Relaxed structures: Imma BaAg2(011) on P21/m ZrTe3(001)

5 cells of BaAg2(011) on 6 of ZrTe3(001), with [01-1] along [100]; the film is strained by +2.3% and −3.7% in the plane and +1.4% along its normal. The learned potential PET-MAD placed the film on the substrate, for up to three pairs of terminations. DFT then relaxed up to 6 Å on each side of the interface, with the rest of the substrate held and the rest of the film rigid, and the same atoms of each slab alone.

The interface (40 Ag, 20 Ba, 72 Te and 24 Zr atoms), relaxed in r2SCAN+rVV10:
156
Lattice="0 11.8319 0 -11.915 -5.9159 0 0 0 43.2" pbc="T T F"
Te -10.919 -4.919 7.095
Te -10.923 -2.129 7.144
Te -6.951 -2.129 7.144
Te -10.919 0.997 7.095
Te -6.947 0.997 7.095
Te -2.975 0.997 7.095
Te -10.923 3.787 7.144
Te -6.951 3.787 7.144
Te -2.98 3.787 7.144
Te -6.947 6.913 7.095
Te -2.975 6.913 7.095
Te -2.98 9.703 7.144
Zr -8.935 -3.541 8.812
Zr -8.935 2.375 8.812
Zr -4.963 2.375 8.812
Zr -0.992 2.375 8.812
Zr -4.963 8.291 8.812
Zr -0.992 8.291 8.812
Te -8.936 -0.579 9.957
Te -4.964 -0.579 9.957
Te -8.936 5.337 9.957
Te -4.964 5.337 9.957
Te -0.993 5.337 9.957
Te -0.993 11.253 9.957
Te -10.922 -3.549 11.015
Te -10.922 2.366 11.015
Te -6.95 2.366 11.015
Te -2.979 2.366 11.015
Te -6.95 8.282 11.015
Te -2.979 8.283 11.015
Zr -10.922 -0.587 12.152
Zr -6.95 -0.587 12.152
Zr -2.979 -0.587 12.152
Zr -10.922 5.329 12.152
Zr -6.95 5.329 12.152
Zr -2.979 5.329 12.152
Te -8.936 -2.002 13.818
Te -4.965 -2.002 13.818
Te -8.936 3.914 13.818
Te -4.965 3.914 13.818
Te -0.993 3.914 13.818
Te -0.993 9.83 13.818
Te -8.936 0.789 13.891
Te -4.965 0.789 13.891
Te -0.993 0.789 13.891
Te -8.936 6.705 13.891
Te -4.965 6.705 13.891
Te -0.993 6.705 13.891
Te -10.922 -3.544 17.193
Te -10.922 2.372 17.193
Te -6.95 2.373 17.193
Te -2.979 2.372 17.193
Te -6.95 8.288 17.193
Te -2.979 8.288 17.193
Te -10.922 -0.753 17.265
Te -6.95 -0.753 17.265
Te -2.979 -0.753 17.265
Te -10.922 5.163 17.265
Te -6.95 5.163 17.265
Te -2.979 5.163 17.265
Zr -8.936 -2.168 18.931
Zr -4.965 -2.168 18.931
Zr -8.936 3.748 18.931
Zr -4.965 3.748 18.931
Zr -0.993 3.748 18.931
Zr -0.993 9.664 18.931
Te -8.934 0.794 20.032
Te -4.97 0.794 20.041
Te -1.003 0.793 20.098
Te -8.94 6.706 20.143
Te -4.96 6.706 20.133
Te -0.985 6.709 20.078
Te -10.924 -2.197 21.111
Te -6.949 -2.211 21.113
Te -10.923 3.768 21.11
Te -6.949 3.781 21.112
Te -2.978 3.758 21.11
Te -2.976 9.646 21.111
Zr -10.884 0.8 22.241
Zr -6.957 0.803 22.217
Zr -10.966 -5.124 22.317
Zr -3.028 0.799 22.262
Zr -6.942 6.703 22.336
Zr -2.929 6.711 22.301
Te -8.901 -0.705 23.801
Te -5.027 -0.704 23.818
Te -8.903 2.285 23.837
Te -5.031 2.287 23.853
Te -0.887 5.218 23.894
Te -0.881 8.195 23.939
Te -1.114 2.275 23.987
Te -4.878 5.223 24.038
Te -1.106 11.137 23.952
Te -8.984 -3.654 24.067
Te -8.983 5.222 24.053
Te -4.888 8.179 24.058
Ba -11.364 -5.215 26.529
Ba -6.874 6.601 26.515
Ba -2.34 6.626 26.553
Ba -4.254 0.733 26.708
Ba -9.309 0.738 26.766
Ag -9.166 -2.769 27.115
Ag -11.681 3.102 27.062
Ag -6.809 3.09 27.09
Ag -1.961 3.121 27.06
Ag -4.518 9.062 27.104
Ag -9.233 4.211 27.834
Ag -11.56 -1.628 27.904
Ag -6.835 -1.565 27.898
Ag -4.411 4.215 27.852
Ag -2.1 10.171 27.897
Ag -11.686 0.98 29.074
Ag -6.8 1.008 29.079
Ag -1.956 0.966 29.077
Ag -9.171 6.843 29.08
Ag -4.507 6.848 29.081
Ag -11.54 -3.845 30.139
Ag -4.398 2.046 30.148
Ag -6.839 7.988 30.139
Ag -2.124 7.982 30.134
Ba -9.2 -1.451 30.243
Ba -4.447 -1.453 30.236
Ag -9.238 2.037 30.152
Ba -11.586 4.442 30.2
Ba -6.828 4.433 30.195
Ba -2.059 4.45 30.205
Ba -11.594 1.102 32.617
Ba -6.828 1.102 32.617
Ba -2.062 1.102 32.617
Ba -9.211 7.018 32.617
Ba -4.445 7.018 32.617
Ag -11.588 -2.416 32.703
Ag -6.822 -2.416 32.703
Ag -9.205 3.5 32.703
Ag -4.439 3.5 32.703
Ag -2.056 9.416 32.703
Ag -9.205 -1.316 33.73
Ag -4.439 -1.316 33.73
Ag -11.588 4.6 33.73
Ag -6.822 4.6 33.73
Ag -2.056 4.6 33.73
Ag -11.588 -4.697 35.038
Ag -9.205 1.219 35.038
Ag -4.439 1.219 35.038
Ag -6.822 7.135 35.038
Ag -2.056 7.135 35.038
Ag -9.207 -3.475 35.646
Ag -11.59 2.441 35.646
Ag -6.824 2.441 35.646
Ag -2.058 2.441 35.646
Ag -4.441 8.357 35.646
Ba -11.591 -1.147 36.111
Ba -6.825 -1.147 36.111
Ba -9.208 4.769 36.111
Ba -4.442 4.769 36.111
Ba -2.059 10.684 36.111

The strained slab of Imma BaAg2(011) alone (40 Ag and 20 Ba atoms), relaxed in r2SCAN+rVV10:
60
Lattice="0 11.8319 0 -11.915 -5.9159 0 0 0 22.4" pbc="T T F"
Ba -11.59 -5.132 6.514
Ba -9.199 0.786 6.516
Ba -4.443 0.775 6.52
Ba -6.818 6.699 6.519
Ba -2.058 6.7 6.512
Ag -9.207 -2.801 6.973
Ag -11.59 3.116 6.971
Ag -6.824 3.113 6.986
Ag -2.055 3.115 6.97
Ag -4.444 9.03 6.989
Ag -11.588 -1.566 7.545
Ag -6.826 -1.588 7.591
Ag -9.207 4.34 7.565
Ag -4.441 4.324 7.588
Ag -2.056 10.25 7.574
Ag -11.588 0.94 8.888
Ag -6.823 0.936 8.901
Ag -2.056 0.94 8.895
Ag -9.206 6.856 8.891
Ag -4.435 6.85 8.897
Ag -4.442 2.038 9.938
Ag -6.824 7.947 9.946
Ag -2.054 7.942 9.947
Ag -11.588 -3.909 9.96
Ba -9.222 -1.498 10.01
Ba -4.44 -1.488 10.021
Ag -9.207 2.022 9.951
Ba -11.591 4.416 10.017
Ba -6.832 4.425 10.02
Ba -2.048 4.419 10.013
Ba -11.595 1.106 12.394
Ba -6.829 1.106 12.394
Ba -2.063 1.106 12.394
Ba -9.212 7.022 12.394
Ba -4.446 7.022 12.394
Ag -11.589 -2.412 12.48
Ag -6.823 -2.412 12.48
Ag -9.206 3.504 12.48
Ag -4.44 3.504 12.48
Ag -2.057 9.42 12.48
Ag -9.206 -1.312 13.508
Ag -4.44 -1.312 13.508
Ag -11.589 4.604 13.508
Ag -6.823 4.604 13.508
Ag -2.057 4.604 13.508
Ag -11.589 -4.693 14.815
Ag -9.206 1.223 14.815
Ag -4.44 1.223 14.815
Ag -6.823 7.139 14.815
Ag -2.057 7.139 14.815
Ag -9.208 -3.471 15.423
Ag -11.591 2.445 15.423
Ag -6.825 2.445 15.423
Ag -2.059 2.445 15.423
Ag -4.442 8.361 15.423
Ba -11.592 -1.143 15.888
Ba -6.826 -1.143 15.888
Ba -9.209 4.773 15.888
Ba -4.443 4.773 15.888
Ba -2.06 10.688 15.888
